Relaxed structures from a DFT study of a free-standing (111) film of 5 cation layers cut from non-polar orthorhombic (Pbcn) Hf0.5Zr0.5O2; indexed on a 4.9 × 5.7 × 5.2 Å cell, Hf and Zr in alternate planes, with 2 H2O taken up on each face per 48 Å² cell

They can include metastable forms, forms that only their symmetry keeps from distorting, and reference structures, such as a clean host or a free molecule. Many lattices were held, and may come from another functional. Learned potentials proposed many of the starting structures, and made any amorphous part.

A film (8 H, 10 Hf, 44 O and 10 Zr atoms), relaxed in r2SCAN+rVV10:
72
Lattice="7.185 0 0 -3.4089 6.7305 0 0 0 30.7" pbc="T T F"
H 2.951 3.342 7.013
O 0.976 3.653 7.184
H 0.878 4.615 7.166
H 5.453 1.901 7.386
O 3.66 2.931 7.54
H 2.505 1.65 7.816
O 6.084 1.589 8.052
O 1.745 1.239 8.296
O 0.6 6.12 8.554
Hf 0.436 2.856 8.925
O 3.902 5.624 9.031
Hf -1.274 6.18 9.236
O -1.161 4.095 9.33
Zr 5.647 0.064 9.455
Zr 4.007 3.486 9.451
O 1.985 3.689 10
O 4.255 1.615 10.25
O -0.025 1.395 10.428
O -1.06 6.408 11.16
O 1.83 6.193 11.417
O 4.102 4.144 11.558
Hf 3.834 0.949 12.146
Hf 2.105 4.283 12.096
O 0.117 3.73 12.157
Zr 0.226 1.547 12.439
O 2.228 2.164 12.456
Zr -1.495 4.895 12.588
O 5.418 1.824 13.049
O -2.918 6.428 13.264
O -0.045 6.23 13.546
O 2.39 4.482 14.108
O -1.942 4.285 14.496
O 0.326 2.204 14.591
O 3.539 1.833 15.176
Hf 5.544 2.367 15.159
Hf 3.791 5.759 15.164
O 5.619 0.255 15.506
Zr 1.927 3.019 15.54
Zr 0.189 6.403 15.556
O -1.809 6.637 16.102
O 0.477 4.519 16.262
O 3.323 4.351 16.594
O 5.774 2.573 17.162
O 1.458 2.385 17.485
O 3.7 0.314 17.639
Hf 0.011 3.853 18.146
Hf 1.718 0.49 18.201
O 3.509 6.672 18.255
O -1.569 5.084 18.525
Zr 5.288 1.111 18.612
Zr 3.594 4.516 18.62
O 1.56 4.731 19.141
O 3.892 2.642 19.341
O -0.432 2.443 19.609
O 2.02 0.678 20.201
O 4.839 0.481 20.521
O 3.69 5.172 20.703
Hf 1.655 5.279 21.247
Hf 3.439 1.992 21.258
O -0.326 4.769 21.537
Zr -0.254 2.597 21.58
O 1.826 3.207 21.642
Zr -1.979 6.12 21.715
O 5.013 2.74 22.225
O 0.23 0.86 22.383
O 2.981 0.58 22.722
O 1.996 5.926 23.128
H 2.565 6.722 23.145
H 3.734 0.135 23.161
H 4.671 3.988 23.204
O 4.575 4.938 23.518
H 3.621 5.101 23.687

A film (8 H, 10 Hf, 44 O and 10 Zr atoms), relaxed in r2SCAN+rVV10:
72
Lattice="7.185 0 0 -3.4089 6.7305 0 0 0 30.7" pbc="T T F"
H 2.03 3.682 7.016
O 1.079 3.839 7.207
H 5.418 1.929 7.497
H 3.11 2.07 7.546
O 3.678 2.871 7.535
H 0.981 4.794 7.507
O 6.149 1.519 7.995
O 1.722 1.221 8.36
O 0.671 6.079 8.458
Hf 0.504 2.672 9
O 3.924 5.607 9.035
Hf -1.234 6.198 9.144
O -1.122 4.05 9.178
Zr 5.668 0.038 9.44
Zr 4.066 3.492 9.422
O 2.004 3.671 9.985
O 4.275 1.584 10.201
O -0.088 1.411 10.493
O -1.038 6.374 11.095
O 1.831 6.161 11.396
O 4.13 4.099 11.547
Hf 3.837 0.929 12.093
Hf 2.125 4.256 12.07
O 0.129 3.726 12.163
O 2.23 2.138 12.44
Zr 0.219 1.55 12.499
Zr -1.481 4.902 12.561
O 5.398 1.794 13.056
O -2.92 6.41 13.249
O -0.058 6.242 13.527
O 2.39 4.463 14.094
O -1.939 4.275 14.478
O 0.313 2.194 14.598
O 3.525 1.825 15.197
Hf 5.519 2.362 15.156
Hf 3.785 5.741 15.152
O 5.612 0.241 15.494
Zr 1.92 3.021 15.543
Zr 0.181 6.394 15.54
O -1.819 6.621 16.095
O 0.472 4.512 16.259
O 3.32 4.341 16.587
O 5.766 2.562 17.157
O 1.449 2.375 17.482
O 3.692 0.299 17.631
Hf 0.001 3.842 18.143
Hf 1.712 0.478 18.193
O 3.502 6.661 18.252
O -1.578 5.072 18.523
Zr 5.279 1.098 18.606
Zr 3.586 4.506 18.619
O 1.552 4.719 19.137
O 3.884 2.63 19.336
O -0.442 2.433 19.605
O 2.012 0.665 20.194
O 4.831 0.468 20.516
O 3.681 5.157 20.699
Hf 1.646 5.266 21.244
Hf 3.432 1.979 21.253
O -0.334 4.755 21.533
Zr -0.262 2.583 21.576
O 1.817 3.193 21.638
Zr -1.986 6.107 21.708
O 5.005 2.726 22.221
O 0.222 0.845 22.378
O 2.973 0.566 22.716
O 1.988 5.914 23.124
H 2.558 6.708 23.14
H 3.726 0.122 23.157
H 4.665 3.975 23.199
O 4.57 4.925 23.513
H 3.616 5.087 23.684

A film (8 H, 10 Hf, 44 O and 10 Zr atoms), relaxed in r2SCAN+rVV10:
72
Lattice="7.185 0 0 -3.4089 6.7305 0 0 0 30.7" pbc="T T F"
H 4.311 2.569 7.013
H 1.945 3.685 7.018
O 1.004 3.858 7.243
O 3.566 2.969 7.483
H 0.918 4.818 7.547
H 2.497 1.72 7.813
O 6.095 1.61 8.128
O 1.736 1.267 8.261
O 0.576 6.097 8.468
Hf 0.312 2.717 9.01
O 3.9 5.64 9.008
Hf -1.285 6.196 9.22
O -1.166 4.118 9.308
Zr 5.637 0.137 9.361
Zr 3.984 3.498 9.44
O 1.996 3.648 9.976
O 4.221 1.608 10.222
O -0.003 1.38 10.5
O -1.058 6.397 11.145
O 1.823 6.188 11.385
O 4.119 4.138 11.532
Hf 3.857 0.929 12.125
O 0.129 3.729 12.149
Hf 2.114 4.294 12.057
Zr 0.259 1.55 12.511
O 2.249 2.158 12.466
Zr -1.484 4.888 12.58
O 5.422 1.818 13.054
O -2.91 6.412 13.268
O -0.048 6.229 13.541
O 2.395 4.477 14.091
O -1.936 4.276 14.492
O 0.324 2.198 14.608
O 3.536 1.825 15.193
Hf 5.53 2.362 15.164
Hf 3.788 5.747 15.163
O 5.619 0.247 15.504
Zr 1.934 3.028 15.537
Zr 0.186 6.395 15.551
O -1.81 6.622 16.103
O 0.482 4.515 16.263
O 3.327 4.342 16.593
O 5.773 2.567 17.164
O 1.46 2.379 17.481
O 3.702 0.304 17.639
Hf 0.015 3.844 18.147
Hf 1.72 0.485 18.198
O 3.512 6.663 18.255
O -1.566 5.076 18.527
Zr 5.29 1.101 18.612
Zr 3.6 4.508 18.624
O 1.565 4.721 19.142
O 3.895 2.633 19.341
O -0.429 2.434 19.609
O 2.023 0.67 20.2
O 4.842 0.471 20.521
O 3.694 5.161 20.703
Hf 1.658 5.269 21.247
Hf 3.443 1.983 21.258
O -0.322 4.759 21.537
Zr -0.25 2.586 21.58
O 1.829 3.197 21.644
Zr -1.974 6.111 21.713
O 5.018 2.73 22.225
O 0.234 0.849 22.384
O 2.985 0.569 22.721
O 2 5.917 23.128
H 2.57 6.712 23.144
H 3.738 0.125 23.161
H 4.676 3.979 23.204
O 4.58 4.929 23.517
H 3.626 5.091 23.687
